Relaxed surfaces of YZrGe (P4/nmm)

Miller indices refer to the conventional cell with roughly a = 4.1 Å, c = 7.7 Å. A slab's termination, or an adsorbate's site, needn't be the most stable one. Unless it was free, the lattice is the bulk crystal's, which may come from another functional.

A (001) slab (4 Ge, 4 Y and 4 Zr atoms), relaxed in r2SCAN:
12
Lattice="4.1941 0 0 0 4.1941 0 0 0 28.7179" pbc="T T F"
Y 1.049 1.049 7.714
Ge 3.146 3.146 8.321
Zr 3.146 1.049 10.396
Zr 1.049 3.146 10.396
Ge 1.049 1.049 12.477
Y 3.146 3.146 13.158
Y 1.049 1.049 15.56
Ge 3.146 3.146 16.24
Zr 3.146 1.049 18.322
Zr 1.049 3.146 18.322
Ge 1.049 1.049 20.397
Y 3.146 3.146 21.004

A (001) slab with O added as an adsorbate (16 Ge, 1 O, 16 Y and 16 Zr atoms), relaxed in r2SCAN with the first 24 atoms held:
49
Lattice="8.3882 0 0 0 8.3882 0 0 0 28.7179" pbc="T T F"
Y 1.049 1.049 6.464
Y 5.243 1.049 6.464
Y 1.049 5.243 6.464
Y 5.243 5.243 6.464
Ge 3.146 3.146 7.071
Ge 7.34 3.146 7.071
Ge 3.146 7.34 7.071
Ge 7.34 7.34 7.071
Zr 3.146 1.049 9.146
Zr 7.34 1.049 9.146
Zr 1.049 3.146 9.146
Zr 5.243 3.146 9.146
Zr 3.146 5.243 9.146
Zr 7.34 5.243 9.146
Zr 1.049 7.34 9.146
Zr 5.243 7.34 9.146
Ge 1.049 1.049 11.227
Ge 5.243 1.049 11.227
Ge 1.049 5.243 11.227
Ge 5.243 5.243 11.227
Y 3.146 3.146 11.908
Y 7.34 3.146 11.908
Y 3.146 7.34 11.908
Y 7.34 7.34 11.908
Y 1.049 1.062 14.309
Y 5.242 1.063 14.321
Y 1.049 5.229 14.309
Y 5.242 5.228 14.321
Ge 3.162 3.146 15.002
Ge 7.323 3.146 15.001
Ge 3.164 7.34 14.984
Ge 7.321 7.34 14.984
Zr 1.05 7.34 16.949
Zr 1.047 3.146 17.024
Zr 3.178 1.076 17.096
Zr 7.307 1.074 17.096
Zr 3.178 5.215 17.096
Zr 7.307 5.217 17.096
Zr 5.241 7.34 17.088
Zr 5.244 3.146 17.155
Ge 1.049 0.911 18.951
Ge 1.049 5.38 18.951
Ge 5.243 1.064 19.186
Ge 5.243 5.227 19.186
Y 3.169 7.34 19.738
Y 7.316 7.34 19.738
Y 2.798 3.146 20.031
Y 7.686 3.146 20.031
O 1.048 3.146 21.125

A (001) slab (16 Ge, 16 Y and 16 Zr atoms), relaxed in r2SCAN with the first 24 atoms held:
48
Lattice="8.3882 0 0 0 8.3882 0 0 0 28.7179" pbc="T T F"
Y 1.049 1.049 6.464
Y 5.243 1.049 6.464
Y 1.049 5.243 6.464
Y 5.243 5.243 6.464
Ge 3.146 3.146 7.071
Ge 7.34 3.146 7.071
Ge 3.146 7.34 7.071
Ge 7.34 7.34 7.071
Zr 3.146 1.049 9.146
Zr 7.34 1.049 9.146
Zr 1.049 3.146 9.146
Zr 5.243 3.146 9.146
Zr 3.146 5.243 9.146
Zr 7.34 5.243 9.146
Zr 1.049 7.34 9.146
Zr 5.243 7.34 9.146
Ge 1.049 1.049 11.227
Ge 5.243 1.049 11.227
Ge 1.049 5.243 11.227
Ge 5.243 5.243 11.227
Y 3.146 3.146 11.908
Y 7.34 3.146 11.908
Y 3.146 7.34 11.908
Y 7.34 7.34 11.908
Y 1.049 1.049 14.312
Y 5.242 1.049 14.313
Y 1.049 5.243 14.312
Y 5.242 5.242 14.313
Ge 3.145 3.146 14.988
Ge 7.34 3.146 14.988
Ge 3.146 7.34 14.988
Ge 7.34 7.34 14.988
Zr 3.145 1.05 17.07
Zr 7.34 1.048 17.07
Zr 1.047 3.146 17.07
Zr 5.244 3.146 17.07
Zr 3.145 5.241 17.07
Zr 7.34 5.244 17.07
Zr 1.05 7.34 17.07
Zr 5.241 7.34 17.07
Ge 1.049 1.048 19.142
Ge 5.243 1.048 19.142
Ge 1.049 5.243 19.142
Ge 5.243 5.243 19.142
Y 3.145 3.146 19.748
Y 7.339 3.146 19.748
Y 3.145 7.34 19.748
Y 7.34 7.34 19.748
